Relaxed structures from a DFT study of Mn on Si's site in Si2N2O (Cmc21)

They can include metastable forms and reference structures, such as a clean host or a free molecule. Learned potentials proposed many of the starting structures, and made any amorphous part.

A periodic cell (MnN64O32Si63, net moment 3 μB), relaxed in HSE06:
160
Lattice="-4.4433 -8.2584 -9.7141 4.4433 8.2584 -9.7141 13.33 2.7528 0" pbc="T T T"
N 1.946 -0.677 -17.755
N 6.402 2.073 -17.755
N 11.379 2.077 -17.755
O 8.893 1.141 -17.244
O 13.333 3.901 -17.225
Si 1.578 0.83 -16.993
Si 7.322 0.826 -17
Si 10.465 0.828 -17
Si 11.758 3.584 -17
N 2.491 -2.076 -15.329
N 1.978 0.683 -15.326
N 6.962 0.685 -15.324
N 10.847 0.681 -15.327
N 2.502 3.432 -15.325
N 6.402 3.442 -15.331
N 11.378 3.432 -15.328
O 4.477 1.606 -14.88
O 8.886 4.367 -14.852
O 0.012 -1.137 -14.809
O 8.893 -1.147 -14.801
Si 1.587 -0.821 -14.572
Si 7.321 -0.825 -14.567
Si 10.465 -0.825 -14.568
Si 2.917 1.928 -14.585
Si 6.036 1.932 -14.582
Si 11.771 1.93 -14.577
Si 7.321 4.69 -14.582
Si 10.454 4.68 -14.588
N 2.491 -3.438 -12.899
N 6.398 -3.433 -12.897
N 1.987 -0.683 -12.909
N 6.937 -0.676 -12.897
N 10.836 -0.678 -12.891
N 11.393 2.036 -12.89
N 2.651 2.071 -12.895
N 6.386 2.079 -12.903
N 6.97 4.83 -12.904
N 10.782 4.851 -12.916
N 15.285 7.567 -12.892
O 13.494 4.023 -12.666
O -0.002 -4.366 -12.377
O 4.451 -1.62 -12.375
O 8.879 1.153 -12.372
O 4.477 3.979 -12.372
O 8.877 6.695 -12.346
Si 1.659 0.853 -12.198
Si -1.574 -4.681 -12.137
Si 1.572 -4.682 -12.141
Si 2.878 -1.934 -12.144
Si 6.023 -1.927 -12.14
Si 7.303 0.833 -12.141
Si 10.441 0.817 -12.116
Si 2.918 3.597 -12.142
Si 6.035 3.595 -12.147
Mn 11.859 3.609 -12.127
Si 7.308 6.343 -12.14
Si 10.444 6.346 -12.127
N -1.953 -4.833 -10.466
N 1.951 -4.828 -10.47
N 6.924 -4.825 -10.47
N 2.479 -2.07 -10.477
N 6.394 -2.073 -10.469
N 1.935 0.695 -10.499
N 6.93 0.68 -10.47
N 10.826 0.658 -10.452
N 2.509 3.44 -10.476
N 6.391 3.428 -10.472
N 6.903 6.186 -10.476
N 10.845 6.173 -10.462
N 11.383 8.932 -10.467
N 15.277 8.938 -10.469
N 11.287 3.392 -10.394
O 4.436 -3.886 -9.952
O -0.02 -1.123 -9.967
O 0.004 -6.654 -9.949
O 8.879 -1.157 -9.946
O 4.438 1.599 -9.944
O 8.854 4.398 -9.947
O 4.433 7.127 -9.95
O 13.335 7.104 -9.947
Si -1.569 -6.339 -9.711
Si 1.578 -6.337 -9.711
Si 2.862 -3.575 -9.716
Si 6.01 -3.578 -9.713
Si 1.558 -0.815 -9.735
Si 7.308 -0.828 -9.713
Si 10.451 -0.847 -9.7
Si 2.864 1.928 -9.721
Si 6.011 1.924 -9.712
Si 11.732 1.902 -9.683
Si 7.283 4.687 -9.711
Si 10.422 4.679 -9.688
Si 6.005 7.437 -9.711
Si 11.762 7.423 -9.708
Si 14.909 7.429 -9.716
Si 16.19 10.187 -9.713
N 1.941 -0.671 -8.06
N 2.477 2.077 -8.051
N -1.948 -6.188 -8.041
N 2.484 -3.426 -8.047
N 6.392 -3.431 -8.042
N 6.929 -0.676 -8.044
N 10.828 -0.692 -8.03
N 11.393 2.046 -8.005
N 6.395 2.074 -8.041
N 6.918 4.831 -8.039
N 10.816 4.821 -8.02
N 11.38 7.575 -8.037
N 15.286 7.581 -8.044
O 0.001 -4.363 -7.527
O 4.436 -1.604 -7.533
O 8.885 1.139 -7.517
O 4.439 3.886 -7.522
O 13.317 3.902 -7.525
O 8.882 6.654 -7.52
Si -1.57 -4.682 -7.282
Si 1.575 -4.676 -7.288
Si 2.861 -1.916 -7.297
Si 6.01 -1.921 -7.29
Si 1.561 0.831 -7.292
Si 7.31 0.827 -7.282
Si 10.453 0.813 -7.266
Si 2.866 3.578 -7.287
Si 6.012 3.578 -7.281
Si 11.747 3.574 -7.276
Si 7.308 6.335 -7.285
Si 10.454 6.336 -7.274
N 2.488 -2.063 -5.623
N 6.393 -2.069 -5.622
N 1.945 0.684 -5.62
N 6.934 0.677 -5.61
N 10.83 0.672 -5.597
N 2.493 3.434 -5.613
N 6.393 3.429 -5.611
N 11.375 3.431 -5.604
N 10.837 6.191 -5.604
O 8.886 -1.151 -5.089
O -0.005 -1.144 -5.098
O 4.44 1.607 -5.091
O 8.886 4.364 -5.092
Si 1.567 -0.823 -4.862
Si 7.313 -0.833 -4.853
Si 2.867 1.925 -4.858
Si 6.015 1.921 -4.853
Si 11.752 1.922 -4.852
Si 7.312 4.676 -4.857
Si 10.459 4.68 -4.852
Si 10.46 -0.839 -4.847
N 1.944 -0.677 -3.191
N 6.933 -0.682 -3.181
N 2.486 2.074 -3.186
N 6.393 2.069 -3.182
N 11.379 2.068 -3.18
O 8.887 1.136 -2.669
O 13.326 3.897 -2.658
Si 1.569 0.828 -2.428
Si 7.314 0.824 -2.426
Si 10.46 0.82 -2.428
Si 11.753 3.577 -2.425
N 1.952 0.679 -0.757

A periodic cell (MnN64O32Si63, charge -1, net moment 4 μB), relaxed in HSE06:
160
Lattice="-4.4433 -8.2584 -9.7141 4.4433 8.2584 -9.7141 13.33 2.7528 0" pbc="T T T"
N 1.94 -0.678 -17.754
N 6.412 2.08 -17.755
N 11.376 2.08 -17.749
O 8.902 1.137 -17.248
O 13.329 3.901 -17.21
Si 1.574 0.83 -16.986
Si 7.331 0.828 -17.003
Si 10.475 0.823 -16.991
Si 11.751 3.583 -16.971
N 2.499 -2.075 -15.33
N 2.005 0.684 -15.331
N 6.975 0.691 -15.327
N 10.86 0.664 -15.329
N 2.509 3.432 -15.323
N 11.365 3.43 -15.307
N 6.406 3.452 -15.331
O 0.026 -1.12 -14.883
O 4.498 1.613 -14.892
O 8.887 4.387 -14.911
O 8.891 -1.157 -14.83
Si 1.585 -0.815 -14.58
Si 7.326 -0.823 -14.573
Si 10.463 -0.836 -14.569
Si 2.938 1.929 -14.586
Si 6.054 1.94 -14.584
Si 7.339 4.7 -14.591
Si 10.452 4.704 -14.558
Si 11.783 1.919 -14.547
N 2.49 -3.435 -12.901
N 6.4 -3.43 -12.901
N 1.998 -0.685 -12.92
N 6.948 -0.673 -12.901
N 10.792 -0.741 -12.887
N 11.492 1.929 -12.889
N 2.704 2.066 -12.892
N 6.411 2.085 -12.907
N 7 4.839 -12.906
N 10.713 4.924 -12.925
N 15.3 7.566 -12.891
O 13.549 4.056 -12.759
O -0.009 -4.372 -12.38
O 4.458 -1.621 -12.377
O 8.911 1.142 -12.375
O 4.5 3.995 -12.372
O 8.848 6.805 -12.293
Si 2.882 -1.929 -12.151
Si 1.66 0.862 -12.225
Si 6.059 3.603 -12.152
Si -1.583 -4.701 -12.141
Si 1.567 -4.675 -12.144
Si 6.031 -1.922 -12.145
Si 7.339 0.837 -12.147
Si 10.494 0.803 -12.14
Si 2.942 3.597 -12.145
Mn 11.924 3.624 -12.088
Si 7.305 6.36 -12.134
Si 10.414 6.366 -12.142
N -1.951 -4.847 -10.466
N 1.946 -4.821 -10.471
N 6.915 -4.825 -10.474
N 2.482 -2.063 -10.483
N 6.398 -2.072 -10.473
N 10.836 0.645 -10.453
N 1.931 0.698 -10.515
N 6.943 0.681 -10.478
N 2.52 3.443 -10.48
N 6.399 3.427 -10.475
N 6.877 6.179 -10.476
N 10.827 6.194 -10.46
N 11.397 8.947 -10.465
N 15.279 8.94 -10.469
N 11.285 3.394 -10.344
O 4.435 -3.879 -9.952
O 0.01 -6.658 -9.939
O 8.883 -1.17 -9.942
O -0.019 -1.135 -9.949
O 4.443 1.596 -9.946
O 8.85 4.419 -9.939
O 4.423 7.137 -9.947
O 13.336 7.106 -9.946
Si -1.567 -6.347 -9.71
Si 1.584 -6.332 -9.711
Si 2.859 -3.567 -9.72
Si 6.011 -3.575 -9.711
Si 1.552 -0.809 -9.745
Si 7.316 -0.826 -9.718
Si 10.457 -0.849 -9.706
Si 2.864 1.923 -9.733
Si 6.018 1.922 -9.72
Si 11.725 1.908 -9.684
Si 7.283 4.69 -9.711
Si 10.429 4.686 -9.695
Si 5.997 7.435 -9.708
Si 11.757 7.425 -9.715
Si 14.91 7.427 -9.72
Si 16.182 10.193 -9.706
N 2.479 -3.419 -8.051
N 1.946 -0.665 -8.069
N 6.925 -0.671 -8.055
N 2.475 2.074 -8.06
N -1.949 -6.193 -8.041
N 6.398 -3.432 -8.045
N 10.827 -0.701 -8.029
N 11.401 2.034 -7.992
N 6.4 2.075 -8.047
N 6.914 4.833 -8.039
N 10.807 4.829 -8.013
N 11.381 7.581 -8.038
N 15.291 7.578 -8.049
O 0.002 -4.37 -7.528
O 4.438 -1.604 -7.545
O 8.888 1.132 -7.522
O 4.439 3.877 -7.525
O 13.314 3.904 -7.522
O 8.878 6.666 -7.523
Si -1.57 -4.687 -7.283
Si 1.579 -4.672 -7.287
Si 2.863 -1.909 -7.302
Si 6.014 -1.921 -7.295
Si 1.557 0.832 -7.298
Si 7.313 0.826 -7.286
Si 10.457 0.807 -7.266
Si 2.864 3.573 -7.291
Si 6.014 3.577 -7.284
Si 11.739 3.573 -7.286
Si 7.307 6.337 -7.285
Si 10.451 6.342 -7.277
N 2.483 -2.056 -5.629
N 6.404 -2.058 -5.642
N 1.944 0.68 -5.626
N 6.943 0.682 -5.614
N 10.823 0.669 -5.593
N 2.492 3.42 -5.619
N 6.393 3.431 -5.614
N 11.372 3.435 -5.607
N 10.827 6.2 -5.603
O -0.014 -1.143 -5.117
O 8.888 -1.148 -5.077
O 4.447 1.602 -5.097
O 8.885 4.36 -5.088
Si 1.556 -0.825 -4.868
Si 2.872 1.915 -4.862
Si 6.022 1.921 -4.856
Si 11.746 1.924 -4.86
Si 7.311 4.68 -4.859
Si 10.458 4.685 -4.857
Si 7.309 -0.833 -4.849
Si 10.461 -0.843 -4.843
N 1.907 -0.689 -3.193
N 6.922 -0.652 -3.183
N 2.503 2.046 -3.187
N 6.401 2.082 -3.185
N 11.385 2.07 -3.183
O 8.897 1.143 -2.671
O 13.324 3.911 -2.649
Si 1.566 0.82 -2.429
Si 7.32 0.835 -2.428
Si 10.468 0.819 -2.429
Si 11.752 3.579 -2.427
N 1.955 0.672 -0.759

A periodic cell (MnN64O32Si63, charge -2, net moment 5 μB), relaxed in HSE06:
160
Lattice="-4.4433 -8.2584 -9.7141 4.4433 8.2584 -9.7141 13.33 2.7528 0" pbc="T T T"
N 6.417 2.083 -17.755
N 11.376 2.078 -17.762
N 1.928 -0.679 -17.749
O 8.906 1.129 -17.274
O 13.325 3.901 -17.204
Si 1.569 0.829 -16.977
Si 7.338 0.827 -17.008
Si 10.478 0.812 -17.009
Si 11.743 3.581 -16.974
N 10.863 0.644 -15.361
N 2.475 -2.068 -15.32
N 2.01 0.688 -15.324
N 6.997 0.701 -15.326
N 2.518 3.423 -15.317
N 11.333 3.43 -15.325
N 6.384 3.463 -15.328
O 8.857 4.384 -15.023
O 0.009 -1.088 -14.895
O 4.516 1.594 -14.945
O 8.89 -1.166 -14.83
Si 1.561 -0.799 -14.563
Si 7.33 -0.817 -14.57
Si 10.464 -0.836 -14.568
Si 2.967 1.919 -14.579
Si 6.057 1.942 -14.591
Si 11.749 1.918 -14.552
Si 7.337 4.705 -14.605
Si 10.404 4.705 -14.582
N 10.542 4.943 -12.962
N 2.478 -3.427 -12.896
N 6.394 -3.431 -12.903
N 10.772 -0.762 -12.881
N 1.982 -0.666 -12.905
N 6.935 -0.669 -12.903
N 11.432 1.901 -12.941
N 2.84 2.046 -12.878
N 6.405 2.092 -12.91
N 7.037 4.845 -12.91
N 15.317 7.548 -12.888
O 13.662 4.255 -12.665
O -0.014 -4.385 -12.38
O 4.449 -1.621 -12.385
O 8.896 1.121 -12.359
O 4.533 4.05 -12.341
Si 6.022 -1.921 -12.151
Si 1.697 0.909 -12.202
O 8.825 6.898 -12.248
Si -1.592 -4.705 -12.14
Si 1.564 -4.676 -12.142
Si 2.869 -1.915 -12.149
Si 7.33 0.838 -12.146
Si 10.495 0.808 -12.148
Si 2.983 3.59 -12.143
Si 6.085 3.617 -12.149
Mn 11.903 3.698 -12.133
Si 7.309 6.372 -12.129
Si 10.376 6.367 -12.146
N -1.954 -4.846 -10.462
N 1.944 -4.82 -10.47
N 6.913 -4.829 -10.482
N 2.501 -2.064 -10.477
N 6.396 -2.072 -10.48
N 1.982 0.681 -10.495
N 6.935 0.678 -10.479
N 10.845 0.663 -10.45
N 2.533 3.434 -10.482
N 6.437 3.427 -10.475
N 6.881 6.172 -10.47
N 10.816 6.202 -10.461
N 11.4 8.949 -10.467
N 15.285 8.931 -10.476
N 11.428 3.446 -10.212
O 4.436 -3.892 -9.951
O 4.425 7.136 -9.956
O 0.008 -6.656 -9.932
O 0.009 -1.197 -9.917
O 8.887 -1.162 -9.944
O 4.463 1.62 -9.925
O 8.884 4.413 -9.929
O 13.336 7.112 -9.942
Si -1.571 -6.346 -9.708
Si 1.585 -6.333 -9.711
Si 2.861 -3.568 -9.719
Si 6.012 -3.578 -9.719
Si 1.563 -0.813 -9.737
Si 7.318 -0.826 -9.724
Si 10.464 -0.83 -9.709
Si 2.88 1.92 -9.719
Si 6.038 1.931 -9.715
Si 11.76 1.928 -9.671
Si 7.321 4.69 -9.704
Si 10.478 4.676 -9.681
Si 5.998 7.429 -9.705
Si 11.751 7.419 -9.719
Si 14.914 7.414 -9.73
Si 16.182 10.188 -9.715
N 2.476 -3.418 -8.051
N 6.404 -3.429 -8.06
N 1.951 -0.661 -8.057
N 6.925 -0.667 -8.063
N 15.301 7.568 -8.063
N -1.953 -6.2 -8.039
N 10.822 -0.711 -8.025
N 11.425 2.008 -7.96
N 2.485 2.073 -8.049
N 6.419 2.081 -8.042
N 6.931 4.836 -8.032
N 10.782 4.842 -7.976
N 11.375 7.584 -8.038
O 4.438 -1.606 -7.554
O -0.003 -4.377 -7.537
O 8.895 1.125 -7.515
O 4.45 3.878 -7.52
O 13.313 3.916 -7.5
O 8.867 6.698 -7.497
Si -1.574 -4.695 -7.281
Si 1.573 -4.671 -7.288
Si 2.863 -1.907 -7.301
Si 6.016 -1.921 -7.307
Si 1.555 0.834 -7.292
Si 7.321 0.823 -7.284
Si 10.466 0.797 -7.257
Si 2.872 3.573 -7.287
Si 6.026 3.581 -7.281
Si 11.732 3.573 -7.297
Si 7.3 6.345 -7.271
Si 10.439 6.352 -7.265
N 6.405 -2.059 -5.661
N 2.475 -2.048 -5.628
N 1.943 0.681 -5.618
N 6.946 0.678 -5.613
N 10.816 0.656 -5.58
N 2.497 3.417 -5.615
N 6.396 3.431 -5.609
N 11.362 3.436 -5.607
N 10.818 6.215 -5.59
O 8.887 -1.155 -5.072
O -0.022 -1.14 -5.123
O 4.452 1.601 -5.092
O 8.876 4.376 -5.083
Si 1.545 -0.823 -4.866
Si 2.874 1.912 -4.858
Si 6.028 1.918 -4.854
Si 11.736 1.924 -4.866
Si 7.3 4.69 -4.853
Si 10.454 4.69 -4.861
Si 10.461 -0.86 -4.834
Si 7.305 -0.847 -4.848
N 1.882 -0.697 -3.188
N 6.912 -0.659 -3.186
N 2.506 2.035 -3.182
N 6.41 2.083 -3.184
N 11.383 2.065 -3.186
O 8.901 1.121 -2.676
O 13.32 3.916 -2.649
Si 1.56 0.816 -2.427
Si 7.32 0.823 -2.432
Si 10.474 0.804 -2.435
Si 11.748 3.577 -2.434
N 1.953 0.668 -0.757

A periodic cell (MnN64O32Si63, net moment 3 μB), relaxed in DD-r2SCAN (31.1% exact exchange):
160
Lattice="-4.4162 -8.2106 -9.6588 4.4162 8.2106 -9.6588 13.2486 2.7369 0" pbc="T T T"
N 1.928 -0.676 -17.653
N 6.358 2.059 -17.652
N 11.315 2.063 -17.651
O 8.84 1.136 -17.15
O 13.252 3.881 -17.129
Si 1.568 0.826 -16.896
Si 7.279 0.822 -16.903
Si 10.402 0.823 -16.903
Si 11.688 3.564 -16.902
N 2.482 -2.064 -15.241
N 1.963 0.681 -15.238
N 6.927 0.682 -15.236
N 10.777 0.679 -15.238
N 2.494 3.413 -15.236
N 6.357 3.424 -15.243
N 11.314 3.414 -15.238
O 4.452 1.593 -14.803
O 8.83 4.338 -14.776
O 0.014 -1.132 -14.731
O 8.84 -1.144 -14.721
Si 1.579 -0.817 -14.49
Si 7.278 -0.822 -14.484
Si 10.401 -0.821 -14.485
Si 2.904 1.915 -14.503
Si 6 1.919 -14.5
Si 11.702 1.917 -14.494
Si 10.387 4.649 -14.504
Si 7.276 4.662 -14.501
N 2.482 -3.422 -12.825
N 6.354 -3.416 -12.822
N 1.974 -0.682 -12.835
N 6.901 -0.675 -12.822
N 10.765 -0.675 -12.817
N 11.332 2.022 -12.816
N 2.649 2.056 -12.821
N 6.341 2.065 -12.829
N 6.935 4.8 -12.829
N 10.699 4.816 -12.837
N 15.188 7.519 -12.818
O 13.421 4.001 -12.6
O -0.001 -4.339 -12.311
O 4.425 -1.609 -12.307
O 8.825 1.15 -12.305
O 4.452 3.962 -12.304
O 8.821 6.664 -12.277
Si -1.564 -4.653 -12.069
Si 1.562 -4.656 -12.073
Si 2.863 -1.924 -12.076
Si 5.987 -1.916 -12.071
Si 1.654 0.848 -12.132
Si 7.26 0.828 -12.072
Si 2.905 3.577 -12.074
Si 5.998 3.575 -12.078
Mn 11.79 3.594 -12.052
Si 7.262 6.307 -12.071
Si 10.376 6.31 -12.057
Si 10.378 0.814 -12.049
N -1.935 -4.804 -10.406
N 1.934 -4.8 -10.409
N 6.885 -4.796 -10.409
N 2.468 -2.057 -10.417
N 6.35 -2.06 -10.408
N 1.92 0.692 -10.44
N 6.894 0.677 -10.409
N 10.754 0.655 -10.391
N 2.501 3.421 -10.415
N 6.346 3.409 -10.411
N 10.774 6.139 -10.401
N 6.864 6.151 -10.415
N 11.32 8.881 -10.406
N 15.178 8.888 -10.408
N 11.219 3.375 -10.332
O 0.005 -6.619 -9.896
O 4.409 -3.866 -9.899
O 8.825 -1.154 -9.893
O -0.021 -1.115 -9.916
O 4.412 1.586 -9.89
O 8.797 4.372 -9.893
O 4.404 7.083 -9.897
O 13.255 7.058 -9.894
Si -1.558 -6.304 -9.657
Si 1.568 -6.302 -9.656
Si 2.844 -3.556 -9.661
Si 5.972 -3.559 -9.657
Si 1.548 -0.811 -9.682
Si 7.265 -0.825 -9.657
Si 2.848 1.915 -9.667
Si 5.974 1.911 -9.657
Si 7.236 4.659 -9.656
Si 5.966 7.393 -9.656
Si 11.692 7.379 -9.652
Si 14.818 7.384 -9.661
Si 16.091 10.127 -9.658
Si 10.386 -0.844 -9.646
Si 11.66 1.889 -9.629
Si 10.354 4.653 -9.632
N -1.931 -6.154 -7.995
N 2.474 -3.409 -8
N 6.348 -3.414 -7.994
N 1.923 -0.67 -8.014
N 6.892 -0.676 -7.995
N 10.757 -0.69 -7.984
N 11.327 2.033 -7.96
N 2.466 2.062 -8.004
N 6.351 2.059 -7.994
N 6.88 4.8 -7.992
N 10.744 4.791 -7.973
N 11.316 7.529 -7.989
N 15.188 7.535 -7.997
O 0.001 -4.337 -7.49
O 4.409 -1.593 -7.493
O 8.83 1.133 -7.478
O 4.412 3.864 -7.483
O 13.235 3.881 -7.487
O 8.827 6.617 -7.482
Si 2.844 -1.904 -7.256
Si 1.55 0.827 -7.252
Si -1.559 -4.655 -7.242
Si 1.564 -4.649 -7.247
Si 5.972 -1.911 -7.247
Si 7.266 0.822 -7.24
Si 10.389 0.808 -7.225
Si 2.849 3.557 -7.246
Si 5.975 3.557 -7.24
Si 11.675 3.554 -7.235
Si 7.264 6.298 -7.244
Si 10.389 6.3 -7.232
N 6.348 -2.057 -5.586
N 2.477 -2.049 -5.59
N 1.927 0.682 -5.588
N 6.897 0.673 -5.576
N 10.758 0.669 -5.564
N 2.483 3.415 -5.58
N 6.349 3.409 -5.578
N 11.311 3.413 -5.571
N 10.766 6.157 -5.571
O -0.006 -1.14 -5.074
O 8.832 -1.148 -5.064
O 4.413 1.594 -5.066
O 8.832 4.335 -5.067
Si 1.555 -0.819 -4.835
Si 7.269 -0.83 -4.825
Si 10.395 -0.837 -4.82
Si 2.85 1.912 -4.831
Si 5.977 1.908 -4.826
Si 11.681 1.909 -4.825
Si 7.268 4.647 -4.83
Si 10.395 4.652 -4.825
N 1.924 -0.675 -3.172
N 6.896 -0.683 -3.161
N 2.476 2.06 -3.167
N 6.349 2.053 -3.162
N 11.314 2.053 -3.16
O 8.833 1.128 -2.658
O 13.244 3.876 -2.646
Si 1.558 0.824 -2.415
Si 7.271 0.818 -2.412
Si 10.396 0.814 -2.415
Si 11.682 3.556 -2.412
N 1.935 0.677 -0.752

A periodic cell (MnN64O32Si63, charge -1, net moment 4 μB), relaxed in DD-r2SCAN (31.1% exact exchange):
160
Lattice="-4.4162 -8.2106 -9.6588 4.4162 8.2106 -9.6588 13.2486 2.7369 0" pbc="T T T"
N 1.921 -0.677 -17.649
N 6.368 2.065 -17.65
N 11.31 2.065 -17.644
O 8.847 1.13 -17.152
O 13.247 3.881 -17.111
Si 1.563 0.825 -16.887
Si 7.287 0.823 -16.904
Si 10.409 0.818 -16.892
Si 11.678 3.562 -16.871
N 2.487 -2.063 -15.239
N 1.989 0.681 -15.24
N 6.938 0.688 -15.235
N 10.787 0.661 -15.237
N 2.498 3.412 -15.232
N 6.361 3.434 -15.24
N 11.298 3.41 -15.215
O 0.025 -1.115 -14.801
O 4.472 1.6 -14.812
O 8.83 4.359 -14.833
O 8.835 -1.156 -14.747
Si 1.574 -0.812 -14.495
Si 7.281 -0.821 -14.488
Si 10.397 -0.834 -14.483
Si 2.923 1.915 -14.501
Si 6.017 1.927 -14.5
Si 11.711 1.905 -14.462
Si 7.294 4.672 -14.507
Si 10.383 4.674 -14.473
N 2.478 -3.418 -12.824
N 6.354 -3.413 -12.824
N 1.979 -0.683 -12.843
N 6.91 -0.672 -12.823
N 10.72 -0.74 -12.809
N 11.429 1.913 -12.812
N 2.701 2.051 -12.815
N 6.366 2.071 -12.83
N 6.965 4.808 -12.829
N 10.632 4.893 -12.848
N 15.201 7.517 -12.814
O 13.474 4.043 -12.691
O -0.011 -4.346 -12.311
O 4.428 -1.609 -12.308
O 8.857 1.137 -12.306
O 4.474 3.977 -12.303
Si 1.653 0.86 -12.156
O 8.791 6.772 -12.22
Si -1.575 -4.674 -12.07
Si 1.554 -4.649 -12.073
Si 2.863 -1.918 -12.08
Si 5.992 -1.911 -12.073
Si 7.295 0.832 -12.076
Si 10.43 0.799 -12.068
Si 2.928 3.576 -12.075
Si 6.022 3.583 -12.081
Si 7.259 6.323 -12.063
Si 10.346 6.33 -12.07
Mn 11.859 3.61 -12.013
N 1.913 0.696 -10.453
N -1.934 -4.819 -10.402
N 1.928 -4.792 -10.408
N 6.875 -4.796 -10.411
N 2.47 -2.05 -10.42
N 6.351 -2.059 -10.41
N 10.763 0.64 -10.389
N 6.906 0.678 -10.415
N 2.511 3.424 -10.417
N 6.354 3.407 -10.412
N 6.836 6.144 -10.413
N 10.757 6.158 -10.396
N 11.332 8.895 -10.402
N 15.178 8.889 -10.406
N 11.217 3.374 -10.278
O 0.009 -6.624 -9.883
O 4.405 -3.86 -9.896
O 8.828 -1.168 -9.886
O -0.022 -1.129 -9.895
O 4.415 1.582 -9.89
O 8.793 4.392 -9.883
O 4.394 7.093 -9.892
O 13.254 7.06 -9.89
Si -1.557 -6.313 -9.653
Si 1.572 -6.298 -9.653
Si 5.972 -3.556 -9.653
Si 2.84 -3.548 -9.662
Si 1.54 -0.806 -9.688
Si 7.27 -0.824 -9.66
Si 2.847 1.911 -9.675
Si 5.98 1.908 -9.662
Si 7.236 4.662 -9.653
Si 5.957 7.39 -9.65
Si 11.686 7.379 -9.657
Si 14.818 7.382 -9.662
Si 10.391 -0.848 -9.648
Si 11.651 1.893 -9.626
Si 10.361 4.657 -9.637
Si 16.081 10.132 -9.648
N -1.933 -6.16 -7.992
N 2.467 -3.402 -8.002
N 6.352 -3.415 -7.995
N 1.927 -0.664 -8.02
N 6.886 -0.67 -8.005
N 10.754 -0.701 -7.979
N 2.463 2.06 -8.011
N 6.355 2.06 -7.997
N 6.875 4.802 -7.989
N 10.732 4.797 -7.962
N 11.315 7.534 -7.988
N 15.192 7.531 -7.999
N 11.334 2.018 -7.941
O 0.001 -4.345 -7.487
O 4.409 -1.593 -7.503
O 8.832 1.126 -7.48
O 4.411 3.855 -7.484
O 13.23 3.883 -7.481
O 8.822 6.629 -7.481
Si 2.844 -1.898 -7.259
Si 5.975 -1.91 -7.251
Si 1.544 0.827 -7.255
Si -1.561 -4.661 -7.24
Si 1.567 -4.645 -7.243
Si 7.268 0.82 -7.242
Si 10.391 0.8 -7.222
Si 2.846 3.552 -7.247
Si 5.975 3.555 -7.24
Si 11.666 3.552 -7.242
Si 7.261 6.301 -7.241
Si 10.384 6.305 -7.233
N 2.471 -2.043 -5.594
N 6.358 -2.046 -5.606
N 1.925 0.677 -5.59
N 6.905 0.679 -5.578
N 10.75 0.665 -5.557
N 2.481 3.401 -5.582
N 6.347 3.412 -5.578
N 11.305 3.416 -5.571
N 10.753 6.166 -5.567
O -0.016 -1.14 -5.09
O 4.419 1.588 -5.07
O 8.829 4.331 -5.06
O 8.833 -1.145 -5.049
Si 1.544 -0.822 -4.838
Si 7.264 -0.831 -4.819
Si 10.395 -0.842 -4.813
Si 2.854 1.901 -4.832
Si 5.982 1.907 -4.826
Si 11.673 1.911 -4.83
Si 7.265 4.65 -4.829
Si 10.391 4.656 -4.827
N 1.887 -0.688 -3.171
N 6.883 -0.653 -3.161
N 2.491 2.031 -3.165
N 6.355 2.067 -3.163
N 11.32 2.054 -3.161
O 8.841 1.135 -2.658
O 13.241 3.89 -2.635
Si 1.553 0.815 -2.413
Si 7.274 0.828 -2.413
Si 10.402 0.813 -2.413
Si 11.679 3.558 -2.411
N 1.936 0.668 -0.751
